Relaxed crystal structures

RhP3H6 (R-3c), relaxed in r2SCAN:
{"group": "R-3c", "cell": {"a": 6.121, "c": 18.353}, "sites": [["Rh", "6b", 0, 0, 0], ["P", "18e", 0.6295, 0, 0.25], ["H", "36f", 0.8549, 0.1304, 0.2107]]}

RhGe3P3 (Cm), relaxed in r2SCAN:
{"group": "Cm", "cell": {"a": 6.793, "b": 7.417, "c": 5.643, "beta": 118.19}, "sites": [["Rh", "2a", 0, 0, 0], ["P", "2a", 0.4066, 0, 0.1476], ["P", "4b", 0.9291, 0.2222, 0.6642], ["Ge", "2a", 0.5888, 0, 0.8748], ["Ge", "4b", 0.0608, 0.2198, 0.3536]]}

OsRhGeP7 (P1), relaxed in r2SCAN:
{"group": "P1", "cell": {"a": 4.754, "b": 4.768, "c": 7.153, "alpha": 89.55, "beta": 99.89, "gamma": 91.12}, "sites": [["Rh", "1a", 0, 0, 0], ["Os", "1a", 0.0112, 0.4959, 0.5065], ["P", "1a", 0.2197, 0.2967, 0.2584], ["P", "1a", 0.7946, 0.6826, 0.7524], ["P", "1a", 0.7969, 0.8122, 0.2616], ["P", "1a", 0.2284, 0.182, 0.7483], ["Ge", "1a", 0.3774, 0.6513, 0.0881], ["P", "1a", 0.6274, 0.3469, 0.9123], ["P", "1a", 0.6291, 0.1462, 0.4147], ["P", "1a", 0.3893, 0.8407, 0.5936]]}

RhGe3BP4 (P1), relaxed in r2SCAN:
{"group": "P1", "cell": {"a": 4.919, "b": 5.66, "c": 6.099, "alpha": 85.4, "beta": 67.91, "gamma": 70.1}, "sites": [["Rh", "1a", 0, 0, 0], ["P", "1a", 0.5799, 0.3832, 0.1564], ["P", "1a", 0.3207, 0.2179, 0.7298], ["P", "1a", 0.1682, 0.0362, 0.3181], ["P", "1a", 0.8205, 0.5954, 0.5547], ["B", "1a", 0.2323, 0.3218, 0.4323], ["Ge", "1a", 0.3676, 0.5698, 0.8731], ["Ge", "1a", 0.6715, 0.7468, 0.2334], ["Ge", "1a", 0.8366, 0.9619, 0.681]]}

RhGe3BAs4 (P1), relaxed in r2SCAN:
{"group": "P1", "cell": {"a": 5.108, "b": 5.882, "c": 6.336, "alpha": 85.23, "beta": 67.84, "gamma": 69.94}, "sites": [["Rh", "1a", 0, 0, 0], ["As", "1a", 0.5866, 0.3972, 0.1573], ["As", "1a", 0.3231, 0.2287, 0.7368], ["As", "1a", 0.17, 0.0462, 0.3203], ["As", "1a", 0.8174, 0.6111, 0.5605], ["B", "1a", 0.2351, 0.3349, 0.4359], ["Ge", "1a", 0.3575, 0.5892, 0.8807], ["Ge", "1a", 0.6828, 0.7638, 0.2306], ["Ge", "1a", 0.8436, 0.9726, 0.6917]]}

RhGe5P3 (P1), relaxed in r2SCAN:
{"group": "P1", "cell": {"a": 5.119, "b": 5.883, "c": 6.377, "alpha": 85.26, "beta": 68.11, "gamma": 70.5}, "sites": [["Rh", "1a", 0, 0, 0], ["P", "1a", 0.6285, 0.3928, 0.1186], ["P", "1a", 0.3364, 0.2085, 0.7651], ["P", "1a", 0.1619, 0.0064, 0.311], ["Ge", "1a", 0.7609, 0.6282, 0.5663], ["Ge", "1a", 0.2446, 0.3273, 0.4302], ["Ge", "1a", 0.3507, 0.5739, 0.8857], ["Ge", "1a", 0.6671, 0.7604, 0.2234], ["Ge", "1a", 0.8434, 0.963, 0.6883]]}

RhGe3P3 (R3m), relaxed in r2SCAN:
{"group": "R3m", "cell": {"a": 7.512, "c": 7.858}, "sites": [["Rh", "3a", 0, 0, 0], ["P", "9b", 0.1577, 0.8423, 0.1797], ["Ge", "9b", 0.8433, 0.1567, 0.8055]]}

RhGe3AsP2 (Cm), relaxed in r2SCAN:
{"group": "Cm", "cell": {"a": 6.896, "b": 7.5, "c": 5.685, "beta": 118.49}, "sites": [["Rh", "2a", 0, 0, 0], ["As", "2a", 0.4152, 0, 0.151], ["P", "4b", 0.9365, 0.2229, 0.6674], ["Ge", "2a", 0.6, 0, 0.8705], ["Ge", "4b", 0.0704, 0.2124, 0.3613]]}
